Relaxed crystal structures

Y2TeSe2 (Immm), relaxed in r2SCAN:
{"group": "Immm", "cell": {"a": 4.246, "b": 5.645, "c": 13.45}, "sites": [["Y", "4i", 0, 0, 0.165], ["Te", "2b", 0, 0.5, 0.5], ["Se", "4j", 0.5, 0, 0.3069]]}

Ag2ICl2 (Immm), relaxed in r2SCAN:
{"group": "Immm", "cell": {"a": 3.862, "b": 5.815, "c": 12.176}, "sites": [["Ag", "4i", 0, 0, 0.1722], ["I", "2b", 0, 0.5, 0.5], ["Cl", "4j", 0.5, 0, 0.3108]]}

Y2Se2S (Immm), relaxed in r2SCAN:
{"group": "Immm", "cell": {"a": 3.987, "b": 5.672, "c": 12.354}, "sites": [["Y", "4i", 0, 0, 0.1559], ["Se", "4j", 0.5, 0, 0.3194], ["S", "2b", 0, 0.5, 0.5]]}

K2PtO2 (Immm), relaxed in r2SCAN:
{"group": "Immm", "cell": {"a": 3.206, "b": 5.288, "c": 10.128}, "sites": [["K", "4i", 0, 0, 0.3311], ["Pt", "2a", 0, 0, 0], ["O", "4j", 0.5, 0, 0.1278]]}
